Relaxed structures: P63/mmc Ta3AlC2(0001) on P-4m2 InGaAs2(100) [zincblende (110)]

12 cells of Ta3AlC2(0001) on 4 of InGaAs2(100), with [11-20] along [001]; the film is strained by +3.1% and −3.8% in the plane and +0.4% along its normal. The learned potential PET-MAD placed the film on the substrate, for up to three pairs of terminations. DFT then relaxed up to 6 Å on each side of the interface, with the rest of the substrate held and the rest of the film rigid, and the same atoms of each slab alone.

The interface (24 Al, 48 As, 48 C, 24 Ga, 24 In and 72 Ta atoms), relaxed in r2SCAN+rVV10:
240
Lattice="0 5.929 0 -16.5147 0 0 0 0 56" pbc="T T F"
As -14.456 4.101 6.931
As -10.328 4.101 6.931
As -6.199 4.101 6.931
As -2.07 4.101 6.931
In -12.392 5.509 7.569
In -8.263 5.509 7.569
In -4.135 5.509 7.569
In -0.006 5.509 7.569
Ga -14.449 2.978 9.131
Ga -10.32 2.978 9.131
Ga -6.192 2.978 9.131
Ga -2.063 2.978 9.131
As -12.386 1.605 9.177
As -8.257 1.605 9.177
As -4.128 1.605 9.177
As 0 1.605 9.177
As -14.45 4.307 11.246
As -10.321 4.307 11.246
As -6.192 4.307 11.246
As -2.064 4.307 11.246
In -12.385 5.923 11.269
In -8.256 5.923 11.269
In -4.128 5.923 11.269
In 0.001 5.923 11.269
As -12.386 1.602 13.319
As -8.257 1.602 13.319
As -4.129 1.602 13.319
As 0 1.602 13.319
Ga -14.45 2.965 13.319
Ga -10.322 2.965 13.319
Ga -6.193 2.965 13.319
Ga -2.064 2.965 13.319
In -12.386 0 15.383
In -8.257 0 15.383
In -4.129 0 15.383
In 0 0 15.383
As -14.45 4.327 15.383
As -10.322 4.327 15.383
As -6.193 4.327 15.383
As -2.064 4.327 15.383
As -12.386 1.602 17.447
As -8.257 1.602 17.447
As -4.129 1.602 17.447
As 0 1.602 17.447
Ga -14.45 2.965 17.447
Ga -10.322 2.965 17.447
Ga -6.193 2.965 17.447
Ga -2.064 2.965 17.447
In -12.386 0 19.512
In -8.257 0 19.512
In -4.129 0 19.512
In 0 0 19.512
As -14.45 4.327 19.512
As -10.322 4.327 19.512
As -6.193 4.327 19.512
As -2.064 4.327 19.512
As -12.386 1.602 21.576
As -8.257 1.602 21.576
As -4.129 1.602 21.576
As 0 1.602 21.576
Ga -14.45 2.965 21.576
Ga -10.322 2.965 21.576
Ga -6.193 2.965 21.576
Ga -2.064 2.965 21.576
In -12.386 0 23.64
In -8.257 0 23.64
In -4.129 0 23.64
In 0 0 23.64
As -14.45 4.327 23.64
As -10.322 4.327 23.64
As -6.193 4.327 23.64
As -2.064 4.327 23.64
Ga -6.177 2.889 25.633
As -16.488 1.591 25.728
As -4.1 1.568 25.74
As -8.3 1.671 25.652
Ga -2.023 2.924 25.669
Ga -14.446 2.994 25.719
Ga -10.394 2.975 25.688
As -12.416 1.587 25.757
As -6.254 4.247 27.62
In -8.233 5.914 27.58
As -2.023 4.24 27.731
As -10.332 4.389 27.706
In -4.148 5.765 27.699
In -0.012 0.017 27.822
As -14.421 4.393 27.781
In -12.364 0.113 27.95
Ga -2.198 3.434 30.038
Ga -14.819 3.535 30.018
Ga -10.018 3.773 30.028
Ga -6.697 3.832 30.008
As -16.188 1.469 30.072
As -3.915 0.338 30.238
As -7.777 0.427 30.154
As -12.143 1.56 30.18
Ta -5.873 0.17 32.108
Ta -14.111 1.666 32.1
Ta -8.626 4.633 32.146
Ta -11.419 0.143 32.205
Ta -0.34 0.178 32.195
Ta -8.614 1.658 32.191
Ta -3.128 1.685 32.207
Ta -0.371 3.141 32.155
Ta -11.403 3.153 32.193
Ta -3.136 4.64 32.198
Ta -5.893 3.151 32.303
Ta -14.157 4.626 32.261
C -13.181 0.202 33.436
C -7.702 0.194 33.444
C -2.18 0.192 33.431
C -15.963 1.649 33.432
C -10.461 1.65 33.415
C -4.922 1.645 33.438
C -13.221 3.139 33.438
C -15.947 4.615 33.445
C -4.947 4.636 33.447
C -7.692 3.153 33.45
C -2.164 3.153 33.456
C -10.427 4.612 33.454
Ta -15.006 0.179 34.745
Ta -3.992 0.178 34.741
Ta -9.497 3.144 34.742
Ta -1.241 4.626 34.75
Ta -9.506 0.181 34.757
Ta -12.264 1.666 34.755
Ta -6.75 1.661 34.762
Ta -1.247 1.658 34.765
Ta -15.01 3.135 34.756
Ta -3.994 3.146 34.78
Ta -12.263 4.625 34.781
Ta -6.749 4.637 34.764
C -11.314 0.18 36.072
C -5.806 0.183 36.08
C -0.298 0.179 36.077
C -14.07 1.659 36.078
C -8.558 1.66 36.076
C -3.055 1.662 36.076
C -11.31 3.146 36.078
C -5.81 3.146 36.076
C -0.303 3.144 36.075
C -14.072 4.626 36.073
C -8.562 4.626 36.074
C -3.052 4.626 36.079
Ta -13.122 0.18 37.343
Ta -7.617 0.18 37.343
Ta -2.112 0.18 37.343
Ta -15.874 1.662 37.343
Ta -10.369 1.662 37.343
Ta -4.864 1.662 37.343
Ta -13.122 3.144 37.343
Ta -7.617 3.144 37.343
Ta -2.112 3.144 37.343
Ta -15.874 4.627 37.343
Ta -10.369 4.627 37.343
Ta -4.864 4.627 37.343
Al -14.913 0.179 39.565
Al -9.408 0.179 39.565
Al -3.903 0.179 39.565
Al -12.161 1.661 39.565
Al -6.656 1.661 39.565
Al -1.151 1.661 39.565
Al -14.913 3.144 39.565
Al -9.408 3.144 39.565
Al -3.903 3.144 39.565
Al -12.161 4.626 39.565
Al -6.656 4.626 39.565
Al -1.151 4.626 39.565
Ta -13.122 0.181 41.789
Ta -7.617 0.181 41.789
Ta -2.112 0.181 41.789
Ta -15.874 1.663 41.789
Ta -10.369 1.663 41.789
Ta -4.865 1.663 41.789
Ta -13.122 3.145 41.789
Ta -7.617 3.145 41.789
Ta -2.112 3.145 41.789
Ta -15.874 4.628 41.789
Ta -10.369 4.628 41.789
Ta -4.865 4.628 41.789
C -11.318 0.179 43.06
C -5.813 0.179 43.06
C -0.308 0.179 43.06
C -14.07 1.661 43.06
C -8.565 1.661 43.06
C -3.06 1.661 43.06
C -11.318 3.143 43.06
C -5.813 3.143 43.06
C -0.308 3.143 43.06
C -14.07 4.625 43.06
C -8.565 4.625 43.06
C -3.06 4.625 43.06
Ta -15.008 0.179 44.372
Ta -9.503 0.179 44.372
Ta -3.998 0.179 44.372
Ta -12.256 1.661 44.372
Ta -6.751 1.661 44.372
Ta -1.246 1.661 44.372
Ta -15.008 3.144 44.372
Ta -9.503 3.144 44.372
Ta -3.998 3.144 44.372
Ta -12.256 4.626 44.372
Ta -6.751 4.626 44.372
Ta -1.246 4.626 44.372
C -13.196 0.179 45.683
C -7.691 0.179 45.683
C -2.186 0.179 45.683
C -15.948 1.661 45.683
C -10.443 1.661 45.683
C -4.939 1.661 45.683
C -13.196 3.143 45.683
C -7.691 3.143 45.683
C -2.186 3.143 45.683
C -15.948 4.626 45.683
C -10.443 4.626 45.683
C -4.939 4.626 45.683
Ta -11.394 0.18 46.934
Ta -5.889 0.18 46.934
Ta -0.384 0.18 46.934
Ta -14.146 1.662 46.934
Ta -8.641 1.662 46.934
Ta -3.136 1.662 46.934
Ta -11.394 3.145 46.934
Ta -5.889 3.145 46.934
Ta -0.384 3.145 46.934
Ta -14.146 4.627 46.934
Ta -8.641 4.627 46.934
Ta -3.136 4.627 46.934
Al -15.084 0.175 49.136
Al -9.579 0.175 49.136
Al -4.074 0.175 49.136
Al -12.331 1.657 49.136
Al -6.826 1.657 49.136
Al -1.321 1.657 49.136
Al -15.084 3.139 49.136
Al -9.579 3.139 49.136
Al -4.074 3.139 49.136
Al -12.331 4.622 49.136
Al -6.826 4.622 49.136
Al -1.321 4.622 49.136

The strained slab of P63/mmc Ta3AlC2(0001) alone (24 Al, 48 C and 72 Ta atoms), relaxed in r2SCAN+rVV10:
144
Lattice="0 5.929 0 -16.5147 0 0 0 0 30.24" pbc="T T F"
Ta -11.389 0.172 6.668
Ta -5.884 0.172 6.668
Ta -0.379 0.172 6.668
Ta -14.141 1.654 6.668
Ta -8.637 1.654 6.668
Ta -3.132 1.654 6.668
Ta -11.389 3.136 6.668
Ta -5.884 3.136 6.668
Ta -0.38 3.136 6.668
Ta -14.142 4.618 6.669
Ta -8.637 4.618 6.668
Ta -3.132 4.619 6.669
C -13.193 0.172 7.878
C -7.688 0.172 7.878
C -2.183 0.172 7.878
C -15.945 1.654 7.878
C -10.44 1.654 7.878
C -4.935 1.654 7.878
C -13.193 3.136 7.878
C -7.688 3.136 7.878
C -2.183 3.136 7.878
C -15.945 4.619 7.878
C -10.44 4.619 7.878
C -4.935 4.618 7.878
Ta -15.004 0.172 9.192
Ta -9.499 0.172 9.192
Ta -3.995 0.172 9.192
Ta -12.251 1.654 9.192
Ta -6.746 1.654 9.192
Ta -1.241 1.654 9.192
Ta -15.005 3.136 9.192
Ta -9.5 3.136 9.192
Ta -3.995 3.136 9.192
Ta -12.251 4.618 9.192
Ta -6.746 4.618 9.192
Ta -1.241 4.619 9.192
C -11.305 0.172 10.529
C -5.8 0.172 10.529
C -0.295 0.172 10.529
C -14.057 1.654 10.529
C -8.552 1.654 10.529
C -3.047 1.654 10.529
C -11.305 3.136 10.529
C -5.8 3.136 10.529
C -0.295 3.136 10.529
C -14.057 4.618 10.529
C -8.552 4.618 10.529
C -3.047 4.618 10.529
Ta -13.1 0.172 11.798
Ta -7.595 0.172 11.798
Ta -2.09 0.172 11.798
Ta -15.852 1.654 11.798
Ta -10.348 1.654 11.798
Ta -4.843 1.654 11.798
Ta -13.1 3.136 11.798
Ta -7.595 3.136 11.798
Ta -2.09 3.136 11.798
Ta -15.852 4.619 11.798
Ta -10.348 4.619 11.798
Ta -4.843 4.619 11.798
Al -14.891 0.171 14.02
Al -9.386 0.171 14.02
Al -3.881 0.171 14.02
Al -12.139 1.653 14.02
Al -6.634 1.653 14.02
Al -1.129 1.653 14.02
Al -14.891 3.136 14.02
Al -9.386 3.136 14.02
Al -3.881 3.136 14.02
Al -12.139 4.618 14.02
Al -6.634 4.618 14.02
Al -1.129 4.618 14.02
Ta -13.1 0.173 16.244
Ta -7.595 0.173 16.244
Ta -2.09 0.173 16.244
Ta -15.853 1.655 16.244
Ta -10.348 1.655 16.244
Ta -4.843 1.655 16.244
Ta -13.1 3.137 16.244
Ta -7.595 3.137 16.244
Ta -2.09 3.137 16.244
Ta -15.853 4.62 16.244
Ta -10.348 4.62 16.244
Ta -4.843 4.62 16.244
C -11.296 0.171 17.516
C -5.791 0.171 17.516
C -0.286 0.171 17.516
C -14.048 1.653 17.516
C -8.544 1.653 17.516
C -3.039 1.653 17.516
C -11.296 3.135 17.516
C -5.791 3.135 17.516
C -0.286 3.135 17.516
C -14.048 4.617 17.516
C -8.544 4.617 17.516
C -3.039 4.617 17.516
Ta -14.986 0.171 18.827
Ta -9.482 0.171 18.827
Ta -3.977 0.171 18.827
Ta -12.234 1.653 18.827
Ta -6.729 1.653 18.827
Ta -1.224 1.653 18.827
Ta -14.986 3.136 18.827
Ta -9.482 3.136 18.827
Ta -3.977 3.136 18.827
Ta -12.234 4.618 18.827
Ta -6.729 4.618 18.827
Ta -1.224 4.618 18.827
C -13.174 0.171 20.138
C -7.669 0.171 20.138
C -2.164 0.171 20.138
C -15.927 1.653 20.138
C -10.422 1.653 20.138
C -4.917 1.653 20.138
C -13.174 3.135 20.138
C -7.669 3.135 20.138
C -2.164 3.135 20.138
C -15.927 4.618 20.138
C -10.422 4.618 20.138
C -4.917 4.618 20.138
Ta -11.372 0.172 21.39
Ta -5.867 0.172 21.39
Ta -0.362 0.172 21.39
Ta -14.124 1.654 21.39
Ta -8.619 1.654 21.39
Ta -3.114 1.654 21.39
Ta -11.372 3.137 21.39
Ta -5.867 3.137 21.39
Ta -0.362 3.137 21.39
Ta -14.124 4.619 21.39
Ta -8.619 4.619 21.39
Ta -3.114 4.619 21.39
Al -15.062 0.167 23.591
Al -9.557 0.167 23.591
Al -4.052 0.167 23.591
Al -12.309 1.649 23.591
Al -6.804 1.649 23.591
Al -1.299 1.649 23.591
Al -15.062 3.131 23.591
Al -9.557 3.131 23.591
Al -4.052 3.131 23.591
Al -12.309 4.614 23.591
Al -6.804 4.614 23.591
Al -1.299 4.614 23.591

The interface (24 Al, 48 As, 48 C, 24 Ga, 24 In and 72 Ta atoms), relaxed in r2SCAN+rVV10:
240
Lattice="0 5.929 0 -16.5147 0 0 0 0 56" pbc="T T F"
As -12.39 1.472 6.802
As -8.261 1.472 6.802
As -4.133 1.472 6.802
As -0.004 1.472 6.802
Ga -14.454 2.571 7.57
Ga -10.325 2.571 7.57
Ga -6.197 2.571 7.57
Ga -2.068 2.571 7.57
In -12.385 0.029 9.036
In -8.256 0.029 9.036
In -4.128 0.029 9.036
In 0.001 0.029 9.036
As -14.451 4.346 9.231
As -10.323 4.346 9.231
As -6.194 4.346 9.231
As -2.065 4.346 9.231
As -16.513 1.565 11.207
As -12.384 1.565 11.207
As -8.255 1.565 11.207
As -4.127 1.565 11.207
Ga -14.449 2.944 11.273
Ga -10.32 2.944 11.273
Ga -6.191 2.944 11.273
Ga -2.063 2.944 11.273
In -12.386 0 13.308
In -8.257 0 13.308
In -4.129 0 13.308
In 0 0 13.308
As -14.45 4.327 13.308
As -10.322 4.327 13.308
As -6.193 4.327 13.308
As -2.064 4.327 13.308
As -12.386 1.602 15.373
As -8.257 1.602 15.373
As -4.129 1.602 15.373
As 0 1.602 15.373
Ga -14.45 2.965 15.373
Ga -10.322 2.965 15.373
Ga -6.193 2.965 15.373
Ga -2.064 2.965 15.373
In -12.386 0 17.437
In -8.257 0 17.437
In -4.129 0 17.437
In 0 0 17.437
As -14.45 4.327 17.437
As -10.322 4.327 17.437
As -6.193 4.327 17.437
As -2.064 4.327 17.437
As -12.386 1.602 19.501
As -8.257 1.602 19.501
As -4.129 1.602 19.501
As 0 1.602 19.501
Ga -14.45 2.965 19.501
Ga -10.322 2.965 19.501
Ga -6.193 2.965 19.501
Ga -2.064 2.965 19.501
In -12.386 0 21.566
In -8.257 0 21.566
In -4.129 0 21.566
In 0 0 21.566
As -14.45 4.327 21.566
As -10.322 4.327 21.566
As -6.193 4.327 21.566
As -2.064 4.327 21.566
As -12.386 1.602 23.63
As -8.257 1.602 23.63
As -4.129 1.602 23.63
As 0 1.602 23.63
Ga -14.45 2.965 23.63
Ga -10.322 2.965 23.63
Ga -6.193 2.965 23.63
Ga -2.064 2.965 23.63
In -16.476 5.797 25.578
In -12.371 5.872 25.646
In -8.258 0.052 25.724
As -10.286 4.326 25.703
As -6.233 4.343 25.717
As -2.092 4.339 25.691
In -4.168 5.916 25.669
As -14.409 4.245 25.758
As -0.009 1.491 27.566
As -4.154 1.693 27.646
As -12.309 1.513 27.713
Ga -2.003 2.897 27.7
As -8.222 1.687 27.796
Ga -14.431 2.777 27.81
Ga -10.317 3.01 27.804
Ga -6.17 3.124 27.886
In -8.5 0.305 29.94
In -0.417 0.56 29.924
In -12.533 0.278 29.964
In -4.02 0.69 29.979
As -10.271 4.169 30.091
As -1.781 3.202 30.227
As -6.056 4.211 30.209
As -14.38 3.119 30.29
Ta -16.305 2.942 32.199
Ta -8.037 4.414 32.197
Ta -13.584 1.483 32.295
Ta -2.535 1.479 32.269
Ta -10.758 2.933 32.291
Ta -5.344 2.913 32.302
Ta -13.57 4.442 32.303
Ta -2.534 4.426 32.3
Ta -10.784 5.895 32.28
Ta -5.341 5.891 32.308
Ta -8.076 1.467 32.407
Ta -16.328 5.907 32.446
C -12.613 2.953 33.523
C -9.877 4.408 33.543
C -4.38 4.407 33.521
C -12.597 5.914 33.548
C -9.87 1.441 33.562
C -4.355 1.443 33.551
C -15.378 1.477 33.556
C -7.096 2.959 33.556
C -1.619 2.957 33.553
C -15.351 4.405 33.551
C -7.138 5.891 33.554
C -1.617 5.915 33.56
Ta -11.676 1.457 34.847
Ta -3.422 5.902 34.844
Ta -6.173 1.453 34.89
Ta -0.669 1.47 34.873
Ta -14.428 2.941 34.853
Ta -8.929 2.94 34.862
Ta -3.43 2.941 34.858
Ta -11.68 4.419 34.864
Ta -6.181 4.42 34.869
Ta -0.672 4.42 34.873
Ta -14.424 5.91 34.885
Ta -8.933 5.891 34.87
C -13.485 1.458 36.187
C -7.989 1.455 36.183
C -2.484 1.456 36.181
C -16.24 2.943 36.193
C -10.735 2.94 36.185
C -5.231 2.937 36.185
C -13.486 4.424 36.184
C -7.987 4.419 36.193
C -2.48 4.419 36.184
C -16.241 5.906 36.184
C -10.741 5.904 36.183
C -5.228 5.904 36.189
Ta -15.297 1.457 37.452
Ta -9.792 1.457 37.452
Ta -4.287 1.457 37.452
Ta -12.544 2.939 37.452
Ta -7.039 2.939 37.452
Ta -1.534 2.939 37.452
Ta -15.297 4.422 37.452
Ta -9.792 4.422 37.452
Ta -4.287 4.422 37.452
Ta -12.544 5.904 37.452
Ta -7.039 5.904 37.452
Ta -1.534 5.904 37.452
Al -11.583 1.457 39.674
Al -6.078 1.457 39.674
Al -0.573 1.457 39.674
Al -14.335 2.939 39.674
Al -8.83 2.939 39.674
Al -3.325 2.939 39.674
Al -11.583 4.421 39.674
Al -6.078 4.421 39.674
Al -0.573 4.421 39.674
Al -14.335 5.903 39.674
Al -8.83 5.903 39.674
Al -3.325 5.903 39.674
Ta -15.297 1.458 41.898
Ta -9.792 1.458 41.898
Ta -4.287 1.458 41.898
Ta -12.544 2.941 41.898
Ta -7.039 2.941 41.898
Ta -1.534 2.941 41.898
Ta -15.297 4.423 41.898
Ta -9.792 4.423 41.898
Ta -4.287 4.423 41.898
Ta -12.544 5.905 41.898
Ta -7.039 5.905 41.898
Ta -1.534 5.905 41.898
C -13.493 1.456 43.169
C -7.988 1.456 43.169
C -2.483 1.456 43.169
C -16.245 2.938 43.169
C -10.74 2.938 43.169
C -5.235 2.938 43.169
C -13.493 4.421 43.169
C -7.988 4.421 43.169
C -2.483 4.421 43.169
C -16.245 5.903 43.169
C -10.74 5.903 43.169
C -5.235 5.903 43.169
Ta -11.678 1.457 44.481
Ta -6.173 1.457 44.481
Ta -0.668 1.457 44.481
Ta -14.43 2.939 44.481
Ta -8.926 2.939 44.481
Ta -3.421 2.939 44.481
Ta -11.678 4.421 44.481
Ta -6.173 4.421 44.481
Ta -0.668 4.421 44.481
Ta -14.43 5.903 44.481
Ta -8.926 5.903 44.481
Ta -3.421 5.903 44.481
C -15.371 1.456 45.792
C -9.866 1.456 45.792
C -4.361 1.456 45.792
C -12.618 2.939 45.792
C -7.113 2.939 45.792
C -1.608 2.939 45.792
C -15.371 4.421 45.792
C -9.866 4.421 45.792
C -4.361 4.421 45.792
C -12.618 5.903 45.792
C -7.113 5.903 45.792
C -1.608 5.903 45.792
Ta -13.568 1.458 47.044
Ta -8.063 1.458 47.044
Ta -2.558 1.458 47.044
Ta -16.321 2.94 47.044
Ta -10.816 2.94 47.044
Ta -5.311 2.94 47.044
Ta -13.568 4.422 47.044
Ta -8.063 4.422 47.044
Ta -2.558 4.422 47.044
Ta -16.321 5.904 47.044
Ta -10.816 5.904 47.044
Ta -5.311 5.904 47.044
Al -11.753 1.452 49.245
Al -6.248 1.452 49.245
Al -0.744 1.452 49.245
Al -14.506 2.934 49.245
Al -9.001 2.934 49.245
Al -3.496 2.934 49.245
Al -11.753 4.417 49.245
Al -6.248 4.417 49.245
Al -0.744 4.417 49.245
Al -14.506 5.899 49.245
Al -9.001 5.899 49.245
Al -3.496 5.899 49.245

The interface (24 Al, 48 As, 48 C, 24 Ga, 24 In and 72 Ta atoms), relaxed in r2SCAN+rVV10:
240
Lattice="0 5.929 0 -16.5147 0 0 0 0 56" pbc="T T F"
As -14.456 4.101 6.984
As -10.328 4.101 6.984
As -6.199 4.101 6.984
As -2.07 4.101 6.984
In -12.392 5.509 7.622
In -8.263 5.509 7.622
In -4.135 5.509 7.622
In -0.006 5.509 7.622
As -12.386 1.605 9.231
As -8.257 1.605 9.231
As -4.128 1.605 9.231
As 0 1.605 9.231
Ga -14.449 2.978 9.184
Ga -10.32 2.978 9.184
Ga -6.192 2.978 9.184
Ga -2.063 2.978 9.184
As -14.45 4.307 11.3
As -10.321 4.307 11.3
As -6.192 4.307 11.3
As -2.064 4.307 11.3
In -12.385 5.923 11.323
In -8.256 5.923 11.323
In -4.128 5.923 11.323
In 0.001 5.923 11.323
As -12.386 1.602 13.372
As -8.257 1.602 13.372
As -4.129 1.602 13.372
As 0 1.602 13.372
Ga -14.45 2.965 13.372
Ga -10.322 2.965 13.372
Ga -6.193 2.965 13.372
Ga -2.064 2.965 13.372
In -12.386 0 15.436
In -8.257 0 15.436
In -4.129 0 15.436
In 0 0 15.436
As -14.45 4.327 15.436
As -10.322 4.327 15.436
As -6.193 4.327 15.436
As -2.064 4.327 15.436
As -12.386 1.602 17.5
As -8.257 1.602 17.5
As -4.129 1.602 17.5
As 0 1.602 17.5
Ga -14.45 2.965 17.5
Ga -10.322 2.965 17.5
Ga -6.193 2.965 17.5
Ga -2.064 2.965 17.5
In -12.386 0 19.565
In -8.257 0 19.565
In -4.129 0 19.565
In 0 0 19.565
As -14.45 4.327 19.565
As -10.322 4.327 19.565
As -6.193 4.327 19.565
As -2.064 4.327 19.565
As -12.386 1.602 21.629
As -8.257 1.602 21.629
As -4.129 1.602 21.629
As 0 1.602 21.629
Ga -14.45 2.965 21.629
Ga -10.322 2.965 21.629
Ga -6.193 2.965 21.629
Ga -2.064 2.965 21.629
In -12.386 0 23.694
In -8.257 0 23.694
In -4.129 0 23.694
In 0 0 23.694
As -14.45 4.327 23.694
As -10.322 4.327 23.694
As -6.193 4.327 23.694
As -2.064 4.327 23.694
Ga -14.425 2.93 25.723
Ga -2.061 2.942 25.729
Ga -10.311 2.976 25.731
Ga -6.181 2.968 25.745
As -16.495 1.585 25.793
As -12.364 1.583 25.784
As -8.254 1.622 25.774
As -4.122 1.596 25.766
As -2.054 4.316 27.743
As -6.257 4.407 27.747
As -14.392 4.229 27.813
As -10.273 4.364 27.767
In -16.445 5.801 27.779
In -4.132 5.918 27.835
In -8.27 0.139 27.929
In -12.38 5.925 27.87
As -4.086 1.709 29.815
Ga -1.931 2.98 29.78
As -0.212 1.145 30.043
As -12.406 1.647 30.038
Ga -14.693 3.091 29.999
Ga -10.365 3.28 29.962
Ga -5.651 3.603 29.956
As -8.208 1.456 30.275
Al -7.257 0.079 32.195
Al -12.588 0.182 32.167
Al -1.551 0.171 32.163
Al -4.354 1.435 32.218
Al -15.492 1.49 32.23
Al -12.697 3.017 32.235
Al -7.148 3.037 32.2
Al -1.64 3.2 32.219
Al -15.416 4.371 32.18
Al -10.013 4.439 32.19
Al -4.613 4.489 32.161
Al -9.851 1.458 32.254
Ta -13.658 1.528 34.348
Ta -2.618 1.543 34.348
Ta -8.159 4.496 34.345
Ta -16.387 0.015 34.37
Ta -10.893 0.029 34.366
Ta -5.407 0.042 34.352
Ta -8.133 1.536 34.408
Ta -16.4 3 34.376
Ta -10.895 2.99 34.373
Ta -5.384 3.002 34.363
Ta -13.634 4.507 34.357
Ta -2.657 4.522 34.353
C -14.58 0.041 35.638
C -9.079 0.041 35.643
C -3.583 0.06 35.628
C -11.838 1.517 35.636
C -6.321 1.526 35.64
C -0.816 1.518 35.634
C -14.578 3.019 35.634
C -9.083 3.017 35.641
C -3.566 3.021 35.625
C -11.829 4.485 35.64
C -6.33 4.489 35.635
C -0.839 4.487 35.634
Ta -12.77 0.044 36.944
Ta -7.263 0.045 36.948
Ta -1.76 0.048 36.943
Ta -15.523 1.526 36.945
Ta -4.511 1.53 36.932
Ta -12.771 3.009 36.941
Ta -7.261 3.012 36.948
Ta -1.762 3.012 36.941
Ta -10.017 4.489 36.943
Ta -4.512 4.495 36.946
Ta -10.015 1.526 36.953
Ta -15.523 4.491 36.95
C -16.465 0.045 38.257
C -10.96 0.045 38.257
C -5.455 0.045 38.257
C -13.713 1.527 38.257
C -8.208 1.527 38.257
C -2.703 1.527 38.257
C -16.465 3.01 38.257
C -10.96 3.01 38.257
C -5.455 3.01 38.257
C -13.713 4.492 38.257
C -8.208 4.492 38.257
C -2.703 4.492 38.257
Ta -14.662 0.045 39.53
Ta -9.157 0.045 39.53
Ta -3.652 0.045 39.53
Ta -11.91 1.528 39.53
Ta -6.405 1.528 39.53
Ta -0.9 1.528 39.53
Ta -14.662 3.01 39.53
Ta -9.157 3.01 39.53
Ta -3.652 3.01 39.53
Ta -11.91 4.492 39.53
Ta -6.405 4.492 39.53
Ta -0.9 4.492 39.53
Al -12.867 0.044 41.749
Al -7.362 0.044 41.749
Al -1.857 0.044 41.749
Al -15.619 1.526 41.749
Al -10.114 1.526 41.749
Al -4.609 1.526 41.749
Al -12.867 3.008 41.749
Al -7.362 3.008 41.749
Al -1.857 3.008 41.749
Al -15.619 4.49 41.749
Al -10.114 4.49 41.749
Al -4.609 4.49 41.749
Ta -14.661 0.045 43.971
Ta -9.156 0.045 43.971
Ta -3.651 0.045 43.971
Ta -11.909 1.527 43.971
Ta -6.404 1.527 43.971
Ta -0.899 1.527 43.971
Ta -14.661 3.009 43.971
Ta -9.156 3.009 43.971
Ta -3.651 3.009 43.971
Ta -11.909 4.491 43.971
Ta -6.404 4.491 43.971
Ta -0.899 4.491 43.971
C -16.455 0.044 45.234
C -10.95 0.044 45.234
C -5.445 0.044 45.234
C -13.703 1.526 45.234
C -8.198 1.526 45.234
C -2.693 1.526 45.234
C -16.455 3.008 45.234
C -10.95 3.008 45.234
C -5.445 3.008 45.234
C -13.703 4.49 45.234
C -8.198 4.49 45.234
C -2.693 4.49 45.234
Ta -12.75 0.045 46.559
Ta -7.245 0.045 46.559
Ta -1.74 0.045 46.559
Ta -15.503 1.527 46.559
Ta -9.998 1.527 46.559
Ta -4.493 1.527 46.559
Ta -12.75 3.009 46.559
Ta -7.245 3.009 46.559
Ta -1.74 3.009 46.559
Ta -15.503 4.492 46.559
Ta -9.998 4.492 46.559
Ta -4.493 4.492 46.559
C -14.576 0.044 47.868
C -9.071 0.044 47.868
C -3.566 0.044 47.868
C -11.823 1.526 47.868
C -6.318 1.526 47.868
C -0.813 1.526 47.868
C -14.576 3.008 47.868
C -9.071 3.008 47.868
C -3.566 3.008 47.868
C -11.823 4.491 47.868
C -6.318 4.491 47.868
C -0.813 4.491 47.868
Ta -16.398 0.047 49.119
Ta -10.893 0.047 49.119
Ta -5.388 0.047 49.119
Ta -13.645 1.529 49.119
Ta -8.14 1.529 49.119
Ta -2.635 1.529 49.119
Ta -16.398 3.011 49.119
Ta -10.893 3.011 49.119
Ta -5.388 3.011 49.119
Ta -13.645 4.494 49.119
Ta -8.14 4.494 49.119
Ta -2.635 4.494 49.119
